Relaxed structures from a DFT study of self-trapped holes (a peroxide at charge +2) in amorphous In-Ga-Zn oxide (In:Ga:Zn = 4:2:3)

They can include metastable forms and reference structures, such as a clean host or a free molecule. Learned potentials proposed many of the starting structures, and made any amorphous part.

A periodic cell (Ga16In32O96Zn24, charge +2), relaxed in r2SCAN:
168
Lattice="12.9624 0 0 0 12.9624 0 0 0 12.9624" pbc="T T T"
Ga 0.811 9.071 0.002
In 1.115 5.633 0.273
O 2.355 10.059 0.271
Zn 4.516 4.185 0.582
O 9.54 12.231 0.641
Zn 2.62 1.635 0.652
Zn 1.524 11.825 0.658
O 12.613 11.966 0.75
Zn 4.886 11.837 0.804
O 9.727 5.168 0.861
Ga 9.614 1.059 0.983
In 6.293 1.727 0.982
O 12.877 4.1 1.149
O 12.404 8.987 1.186
O 3.07 12.721 1.239
O 4.054 7.379 1.299
Zn 5.904 6.686 1.424
In 9.594 7.303 1.44
O 7.54 7.65 1.408
In 7.384 9.692 1.418
In 11.017 10.737 1.392
O 11.246 1.662 1.481
O 6.241 3.713 1.457
O 1.035 1.797 1.745
Zn 3.475 9.229 1.733
O 5.212 10.155 1.852
Zn 11.21 4.79 1.965
O 9.543 9.395 2.06
O 5.545 0.151 2.2
O 8.199 1.278 2.178
O 1.147 6.368 2.161
O 3.7 4.416 2.412
In 12.63 0.281 2.563
O 11.157 6.759 2.691
In 3.075 6.44 2.947
Ga 0.368 3.201 2.962
In 0.059 7.954 2.972
Zn 7.292 12.677 3.004
O 2.21 8.735 3.127
Ga 6.247 4.175 3.23
O 7.529 10.79 3.228
O 11.154 11.906 3.173
O 6.017 5.992 3.256
In 3.367 12.723 3.253
O 11.749 4.035 3.671
Ga 3.39 3.229 3.802
O 1.288 12.135 3.839
Zn 8.639 1.966 3.988
O 7.857 3.762 3.985
Zn 9.056 9.734 4.017
O 12.907 1.699 4.135
O 1.688 3.868 4.114
In 5.661 10.236 4.061
O 3.223 1.452 4.366
Zn 11.242 5.818 4.426
O 12.639 9.474 4.383
Zn 1.803 10.199 4.384
O 3.812 11.096 4.443
O 5.137 3.295 4.474
Ga 6.637 7.11 4.56
O 8.251 8.027 4.589
O 5.228 8.283 4.593
O 7.385 0.568 4.792
O 2.966 6.322 5.004
O 12.925 6.681 4.998
In 11.774 11.309 5.056
Zn 11.547 2.572 5.19
In 1.283 0.629 5.518
In 5.726 1.622 5.552
O 9.701 2.272 5.565
O 9.7 10.812 5.56
In 1.28 5.209 5.651
O 9.92 5.591 5.75
In 8.219 4.278 5.92
O 6.374 11.007 5.88
Zn 8.051 11.969 5.885
In 3.653 8.013 6.001
O 12.317 0.011 6.17
O 6.987 6.151 6.174
O 1.917 9.238 6.212
In 12.939 8.361 6.257
Zn 4.161 11.386 6.426
O 12.602 3.791 6.523
In 8.927 7.337 6.485
O 4.819 0.318 6.829
O 6.972 2.705 6.929
O 2.353 12.129 6.888
O 1.937 1.915 7.027
O 10.887 7.921 7.021
O 12.379 10.298 7.006
Zn 11.006 4.62 7.192
O 4.473 9.555 7.247
O 8.29 9.208 7.545
In 10.331 9.943 7.522
Zn 6.44 9.952 7.514
In 9.034 1.833 7.599
O 1.941 4.781 7.588
O 4.47 6.804 7.613
O 9.248 3.94 7.713
Ga 0.932 3.214 7.814
O 8.013 12.858 7.788
Zn 3.219 0.769 7.915
Ga 6.365 6.439 8.04
In 1.259 10.751 7.967
Zn 11.809 12.87 8.027
O 0.293 7.656 8.313
Zn 6.038 12.924 8.329
O 10.814 1.487 8.505
O 8.292 6.56 8.46
Ga 6.48 3.062 8.737
In 3.654 5.178 8.731
O 10.456 11.581 8.71
O 5.84 4.78 8.767
Ga 11.494 7.308 8.806
O 11.075 5.506 8.944
O 5.814 11.156 9.013
In 4.208 8.571 9.109
O 5.532 1.599 9.241
O 6.246 7.978 9.217
Ga 8.796 11.991 9.241
Zn 9.074 4.962 9.328
O 0.224 12.176 9.274
O 0.384 2.685 9.456
O 10.428 8.722 9.518
O 2.29 9.653 9.51
O 8.082 2.544 9.591
In 8.289 8.445 9.569
O 3.137 0.366 9.793
O 3.418 3.514 9.927
Zn 11.447 2.239 10.073
O 3.173 6.883 10.053
In 1.168 7.728 10.217
In 1.204 0.903 10.318
O 8.192 10.517 10.271
Zn 12.026 5.146 10.619
O 12.098 7.176 10.784
O 8.921 12.93 10.835
In 6.107 10.638 10.99
In 4.596 1.205 11.062
Ga 8.088 1.593 11.135
Ga 2.233 3.88 11.208
O 8.578 4.93 11.157
O 0.86 5.11 11.191
O 4.5 9.196 11.204
In 2.977 10.834 11.186
Ga 11.151 8.789 11.266
O 12.949 9.59 11.344
In 12.35 11.724 11.333
O 12.162 0.892 11.375
O 11.239 3.599 11.545
O 8.408 7.922 11.681
O 1.482 12.171 11.676
O 4.659 11.993 11.832
Zn 7.389 6.196 11.859
O 6.553 1.132 11.982
O 1.602 2.305 12.001
O 10.613 10.518 11.957
Ga 8.943 11.43 12.012
In 3.864 7.066 12.105
O 9.776 7.761 12.238
O 1.683 7.556 12.331
Ga 9.612 4.062 12.378
O 5.671 6.047 12.516
O 9.01 2.295 12.613
O 3.053 4.99 12.57
O 7.285 10.869 12.721
O 4.318 2.211 12.95
In 12.577 2.329 12.924

A periodic cell (Ga16In32O96Zn24, charge +2), relaxed in HSE06:
168
Lattice="12.9624 0 0 0 12.9624 0 0 0 12.9624" pbc="T T T"
Ga 0.811 9.052 0.004
In 1.116 5.625 0.277
O 2.357 10.038 0.262
Zn 2.605 1.603 0.639
Zn 4.485 4.147 0.612
O 9.547 12.224 0.628
Zn 1.529 11.798 0.654
O 12.619 11.956 0.75
O 9.736 5.184 0.841
Zn 4.878 11.833 0.813
Ga 9.614 1.051 0.975
In 6.292 1.722 0.987
O 12.88 4.097 1.153
O 12.414 8.998 1.194
O 4.042 7.356 1.304
O 3.063 12.704 1.258
Zn 5.907 6.693 1.432
In 9.59 7.314 1.428
O 7.546 7.667 1.393
In 7.385 9.7 1.416
In 11.02 10.741 1.388
O 11.248 1.646 1.461
O 6.211 3.686 1.491
O 1.017 1.791 1.741
Zn 3.482 9.211 1.729
O 5.217 10.145 1.857
Zn 11.222 4.818 1.951
O 9.545 9.402 2.046
O 1.133 6.389 2.143
O 5.552 0.153 2.185
O 8.209 1.272 2.174
O 3.706 4.425 2.451
In 12.624 0.281 2.556
O 11.145 6.775 2.684
In 3.046 6.439 2.944
Ga 0.347 3.191 2.962
In 0.052 7.965 2.971
Zn 7.284 12.68 3.006
O 2.196 8.737 3.113
O 7.518 10.782 3.225
O 11.181 11.89 3.166
Ga 6.204 4.168 3.257
O 6.049 5.99 3.264
In 3.343 12.713 3.263
O 11.733 4.04 3.659
Ga 3.358 3.22 3.816
O 1.282 12.124 3.844
Zn 8.632 1.969 3.994
O 7.801 3.737 4.03
Zn 9.049 9.723 4.013
O 12.88 1.692 4.128
O 1.662 3.884 4.104
In 5.664 10.229 4.068
O 3.133 1.449 4.321
Zn 11.244 5.826 4.422
O 12.635 9.46 4.396
Zn 1.803 10.186 4.388
O 3.83 11.104 4.436
O 5.102 3.256 4.488
Ga 6.646 7.105 4.574
O 8.257 8.019 4.606
O 5.245 8.286 4.619
O 7.387 0.563 4.793
O 2.955 6.343 4.993
O 12.926 6.681 5.01
In 11.778 11.294 5.049
Zn 11.539 2.603 5.184
In 1.266 0.621 5.505
O 9.714 10.804 5.549
In 5.778 1.642 5.581
O 9.694 2.285 5.577
In 1.283 5.217 5.644
O 9.917 5.598 5.752
In 8.234 4.283 5.931
O 6.377 10.998 5.882
Zn 8.053 11.965 5.897
In 3.66 8.014 6.007
O 6.996 6.15 6.185
O 1.927 9.222 6.203
O 12.333 12.931 6.169
In 12.954 8.359 6.263
Zn 4.166 11.391 6.425
O 12.598 3.803 6.528
In 8.934 7.338 6.495
O 4.824 0.345 6.817
O 2.357 12.123 6.895
O 1.916 1.904 7.003
O 6.983 2.721 6.951
O 10.894 7.919 7.021
O 12.395 10.28 7.017
Zn 11.008 4.64 7.204
O 4.465 9.554 7.262
O 8.309 9.208 7.537
Zn 6.437 9.949 7.525
In 10.342 9.935 7.505
In 9.041 1.85 7.615
O 1.956 4.767 7.558
O 4.464 6.808 7.617
O 9.251 3.948 7.721
Ga 0.937 3.211 7.799
O 8.019 12.878 7.785
Zn 3.21 0.778 7.899
Ga 6.366 6.444 8.038
In 1.255 10.768 7.974
Zn 11.8 12.863 8.027
O 0.304 7.652 8.315
Zn 6.041 12.948 8.323
O 10.805 1.478 8.518
O 8.292 6.574 8.462
In 3.644 5.199 8.722
O 10.431 11.575 8.668
Ga 6.481 3.076 8.756
O 5.835 4.79 8.765
Ga 11.507 7.318 8.806
O 11.078 5.523 8.954
O 5.845 11.181 9.017
In 4.212 8.572 9.111
O 6.256 8.006 9.177
Ga 8.788 11.986 9.23
O 5.544 1.611 9.267
Zn 9.081 4.986 9.332
O 0.22 12.175 9.288
O 0.401 2.669 9.439
O 10.435 8.723 9.511
O 2.287 9.665 9.509
O 8.079 2.544 9.597
In 8.299 8.457 9.553
O 3.137 0.42 9.79
O 3.404 3.566 9.92
Zn 11.476 2.229 10.075
O 3.17 6.901 10.058
In 1.172 7.767 10.212
In 1.209 0.899 10.323
O 8.195 10.512 10.261
Zn 12.024 5.164 10.632
O 12.114 7.196 10.776
O 8.897 12.92 10.825
In 6.113 10.644 10.982
In 4.609 1.181 11.071
Ga 8.086 1.589 11.136
Ga 2.226 3.876 11.21
O 8.573 4.916 11.159
O 0.846 5.087 11.226
O 4.513 9.21 11.179
In 2.986 10.807 11.201
Ga 11.155 8.803 11.251
O 12.187 0.888 11.386
O 12.957 9.591 11.355
In 12.376 11.726 11.351
O 11.24 3.6 11.547
O 8.442 7.901 11.651
O 1.507 12.158 11.67
O 4.66 11.982 11.829
Zn 7.395 6.194 11.86
O 10.631 10.536 11.931
O 6.557 1.142 11.996
O 1.595 2.304 12.001
Ga 8.951 11.424 11.999
In 3.853 7.029 12.109
O 9.768 7.8 12.234
O 1.683 7.545 12.321
Ga 9.614 4.056 12.375
O 5.673 6.072 12.516
O 9.017 2.288 12.606
O 3.046 4.98 12.583
O 7.302 10.839 12.703
O 4.309 2.188 12.944
In 12.578 2.334 12.925

A periodic cell (Ga16In32O96Zn24, charge +1, net moment 1 μB), relaxed in r2SCAN:
168
Lattice="12.9624 0 0 0 12.9624 0 0 0 12.9624" pbc="T T T"
Ga 0.816 9.066 0.023
In 1.098 5.628 0.276
O 2.357 10.058 0.291
Zn 4.604 4.23 0.531
Zn 2.642 1.654 0.655
Zn 1.539 11.834 0.654
O 9.527 12.27 0.662
Zn 4.946 11.785 0.8
O 12.632 11.984 0.77
O 9.736 5.169 0.892
Ga 9.606 1.097 1.005
In 6.295 1.703 1.019
O 7.58 7.575 1.087
O 12.866 4.094 1.173
O 12.42 9.02 1.222
O 3.105 12.722 1.208
O 4.052 7.381 1.319
In 9.736 7.352 1.27
In 7.43 9.635 1.394
In 11.005 10.758 1.375
O 11.251 1.683 1.485
O 6.266 3.67 1.505
Zn 5.899 6.688 1.451
O 1.053 1.802 1.749
Zn 3.476 9.225 1.745
O 5.243 10.101 1.854
Zn 11.193 4.784 1.997
O 9.539 9.39 2.087
O 5.559 0.108 2.218
O 8.207 1.27 2.228
O 1.14 6.37 2.162
O 3.773 4.426 2.429
In 12.636 0.285 2.556
O 11.163 6.775 2.692
In 3.064 6.425 2.938
Ga 0.358 3.201 2.957
In 0.051 7.957 2.987
Zn 7.318 12.649 3.024
O 2.204 8.743 3.144
O 7.529 10.757 3.223
O 11.149 11.919 3.172
In 3.395 12.726 3.225
Ga 6.229 4.171 3.258
O 6.102 6.003 3.256
O 11.749 4.049 3.702
Ga 3.398 3.235 3.804
O 1.307 12.148 3.824
Zn 8.623 1.95 4.037
O 7.823 3.734 4.04
Zn 9.067 9.736 4.032
O 12.896 1.707 4.131
O 1.691 3.874 4.093
In 5.674 10.223 4.071
O 3.227 1.452 4.351
Zn 11.195 5.847 4.425
O 12.614 9.488 4.388
Zn 1.779 10.223 4.372
O 3.835 11.111 4.431
O 5.124 3.307 4.531
Ga 6.632 7.116 4.594
O 8.228 8.05 4.627
O 5.208 8.27 4.591
O 7.364 0.539 4.826
O 2.933 6.321 4.992
O 12.896 6.69 4.998
In 11.752 11.326 5.061
Zn 11.534 2.575 5.2
In 1.295 0.641 5.5
In 5.728 1.624 5.598
O 9.686 2.283 5.606
In 1.239 5.205 5.629
O 9.692 10.826 5.573
O 9.898 5.605 5.774
O 6.373 10.949 5.929
Zn 8.027 11.946 5.946
In 8.204 4.287 5.954
In 3.604 8.027 5.97
O 12.328 0.031 6.163
O 6.97 6.15 6.191
O 1.881 9.262 6.189
In 12.915 8.371 6.259
Zn 4.164 11.399 6.416
O 12.567 3.783 6.534
In 8.919 7.357 6.524
O 4.832 0.31 6.881
O 2.35 12.149 6.873
O 1.946 1.926 7.018
O 6.951 2.709 6.986
O 10.884 7.929 7.037
O 12.37 10.318 7.001
Zn 10.978 4.622 7.229
O 4.385 9.576 7.221
In 8.994 1.864 7.643
O 1.892 4.788 7.562
O 4.405 6.796 7.58
O 8.332 9.23 7.563
Zn 6.391 9.875 7.571
In 10.343 9.96 7.555
Ga 0.916 3.209 7.811
O 9.206 3.974 7.761
O 7.993 12.879 7.829
Zn 3.206 0.769 7.93
In 1.249 10.775 7.947
Ga 6.317 6.454 8.011
Zn 11.816 12.92 8.019
O 0.295 7.671 8.3
Zn 6.013 12.852 8.411
O 10.787 1.515 8.514
O 8.233 6.588 8.5
In 3.597 5.188 8.707
O 10.479 11.632 8.692
Ga 6.44 3.077 8.796
O 5.791 4.798 8.756
Ga 11.502 7.318 8.83
O 6.196 8.159 8.926
O 11.029 5.524 8.959
In 4.118 8.569 9.075
O 5.791 11.084 9.091
O 5.572 1.566 9.318
Ga 8.834 12.043 9.268
O 0.23 12.202 9.262
O 0.365 2.654 9.441
Zn 9.004 4.996 9.4
O 10.446 8.743 9.544
O 2.247 9.674 9.496
In 8.332 8.471 9.588
O 8.057 2.647 9.678
O 3.153 0.342 9.808
O 3.349 3.521 9.871
O 3.128 6.866 10.043
Zn 11.433 2.246 10.091
In 1.149 7.777 10.226
In 1.219 0.905 10.329
O 8.261 10.582 10.282
Zn 11.987 5.158 10.636
O 8.982 0.041 10.849
O 12.126 7.162 10.751
In 6.167 10.379 11.033
In 4.642 1.066 11.121
Ga 8.075 1.615 11.177
Ga 2.234 3.868 11.217
O 0.806 5.03 11.24
O 8.527 5.128 11.247
O 4.394 9.111 11.193
In 2.991 10.812 11.191
O 7.124 8.243 11.274
In 12.355 11.724 11.315
O 12.175 0.903 11.38
Ga 11.128 8.761 11.353
O 12.944 9.568 11.37
O 11.173 3.609 11.544
O 1.486 12.148 11.666
O 4.71 11.883 11.833
O 6.587 1.046 12.045
O 1.61 2.286 12.007
O 10.649 10.604 11.966
Ga 8.951 11.473 12.013
Zn 7.429 6.482 12.073
In 3.87 7.032 12.107
O 1.679 7.543 12.344
O 9.806 7.919 12.269
Ga 9.548 4.124 12.382
O 3.027 4.961 12.586
O 5.619 5.918 12.592
O 8.959 2.35 12.662
O 7.307 10.884 12.75
O 4.347 2.204 12.94
In 12.571 2.349 12.918

A periodic cell (Ga16In32O96Zn24, charge +1, net moment 1 μB), relaxed in HSE06:
168
Lattice="12.9624 0 0 0 12.9624 0 0 0 12.9624" pbc="T T T"
Ga 0.817 9.051 0.024
In 1.099 5.624 0.279
O 2.361 10.041 0.281
Zn 4.59 4.216 0.549
Zn 2.627 1.631 0.646
Zn 1.541 11.812 0.647
O 9.531 12.26 0.651
Zn 4.926 11.785 0.81
O 12.635 11.979 0.77
O 9.739 5.174 0.879
Ga 9.604 1.086 0.995
In 6.287 1.702 1.02
O 7.58 7.591 1.092
O 12.87 4.093 1.172
O 12.438 9.038 1.235
O 3.093 12.711 1.228
O 4.042 7.365 1.325
In 9.734 7.361 1.266
In 7.435 9.644 1.395
In 11.01 10.758 1.371
O 11.25 1.667 1.464
O 6.243 3.649 1.533
Zn 5.901 6.701 1.466
O 1.033 1.799 1.744
Zn 3.48 9.212 1.746
O 5.247 10.097 1.854
Zn 11.207 4.809 1.981
O 1.133 6.391 2.146
O 9.539 9.401 2.079
O 5.559 0.115 2.204
O 8.213 1.266 2.219
In 12.627 0.286 2.548
O 3.787 4.436 2.468
O 11.16 6.789 2.686
In 3.041 6.422 2.937
Ga 0.341 3.193 2.957
In 0.048 7.967 2.987
Zn 7.306 12.655 3.022
O 2.191 8.747 3.132
O 7.515 10.753 3.218
O 11.175 11.902 3.165
In 3.368 12.719 3.236
Ga 6.182 4.167 3.281
O 6.118 6 3.268
O 11.736 4.052 3.688
Ga 3.368 3.227 3.816
O 1.299 12.137 3.829
Zn 8.613 1.959 4.034
Zn 9.056 9.727 4.028
O 12.873 1.7 4.125
O 7.766 3.715 4.081
O 1.67 3.895 4.081
In 5.673 10.219 4.074
O 3.138 1.451 4.303
Zn 11.204 5.852 4.421
O 12.611 9.472 4.401
Zn 1.774 10.209 4.377
O 3.849 11.12 4.422
O 5.091 3.266 4.543
Ga 6.637 7.112 4.608
O 8.234 8.039 4.639
O 5.223 8.276 4.614
O 7.369 0.54 4.823
O 2.925 6.345 4.984
O 12.902 6.689 5.011
In 11.755 11.309 5.052
Zn 11.526 2.606 5.191
In 1.274 0.63 5.488
In 5.778 1.641 5.623
O 9.68 2.297 5.611
In 1.249 5.215 5.627
O 9.705 10.819 5.562
O 9.897 5.611 5.77
O 6.373 10.95 5.919
Zn 8.031 11.944 5.948
In 8.219 4.293 5.961
In 3.614 8.03 5.981
O 6.978 6.149 6.201
O 1.889 9.246 6.185
O 12.337 12.952 6.159
In 12.928 8.368 6.266
Zn 4.163 11.4 6.412
O 12.566 3.797 6.537
In 8.927 7.357 6.527
O 4.833 0.335 6.864
O 2.349 12.142 6.88
O 1.923 1.915 6.992
O 6.967 2.721 7.003
O 10.891 7.927 7.039
O 12.384 10.302 7.012
Zn 10.981 4.645 7.234
O 4.379 9.575 7.234
O 1.914 4.772 7.538
O 8.345 9.23 7.546
In 10.354 9.949 7.537
O 4.401 6.8 7.587
Zn 6.389 9.889 7.571
In 9.006 1.879 7.651
Ga 0.921 3.206 7.794
O 9.213 3.979 7.763
O 8 12.895 7.824
Zn 3.196 0.776 7.909
Ga 6.32 6.459 8.015
In 1.249 10.781 7.954
Zn 11.808 12.905 8.018
O 0.304 7.671 8.3
Zn 6.019 12.883 8.395
O 10.776 1.495 8.528
O 8.244 6.6 8.494
In 3.594 5.207 8.706
O 10.455 11.617 8.658
Ga 6.448 3.089 8.807
O 5.793 4.805 8.755
Ga 11.513 7.328 8.833
O 6.207 8.143 8.934
O 11.038 5.537 8.965
In 4.14 8.57 9.078
O 5.811 11.113 9.086
O 5.584 1.581 9.334
Ga 8.827 12.034 9.255
O 0.228 12.196 9.272
O 0.381 2.64 9.422
Zn 9.02 5.02 9.397
O 10.439 8.733 9.545
O 2.257 9.68 9.499
In 8.33 8.484 9.554
O 8.059 2.643 9.68
O 3.15 0.407 9.802
O 3.349 3.571 9.881
Zn 11.46 2.234 10.089
O 3.134 6.887 10.051
In 1.157 7.802 10.218
In 1.219 0.901 10.332
O 8.254 10.567 10.266
Zn 11.993 5.173 10.645
O 12.148 7.178 10.738
O 8.947 0.023 10.84
In 6.163 10.428 11.018
In 4.644 1.074 11.119
Ga 8.071 1.611 11.174
Ga 2.231 3.867 11.225
O 8.537 5.109 11.248
O 4.426 9.126 11.179
In 2.997 10.785 11.209
O 0.801 5.017 11.267
O 7.149 8.218 11.276
Ga 11.133 8.765 11.348
In 12.379 11.725 11.326
O 12.198 0.899 11.388
O 12.95 9.568 11.379
O 11.181 3.609 11.543
O 1.507 12.136 11.656
O 4.7 11.89 11.831
O 10.666 10.622 11.938
O 1.602 2.287 12.006
Ga 8.964 11.463 12.002
O 6.58 1.069 12.05
Zn 7.416 6.422 12.085
In 3.856 7.012 12.114
O 1.679 7.537 12.336
O 9.835 7.948 12.295
Ga 9.561 4.112 12.382
O 8.971 2.339 12.648
O 3.019 4.959 12.601
O 5.605 5.922 12.606
O 7.326 10.849 12.726
O 4.336 2.194 12.935
In 12.572 2.351 12.919
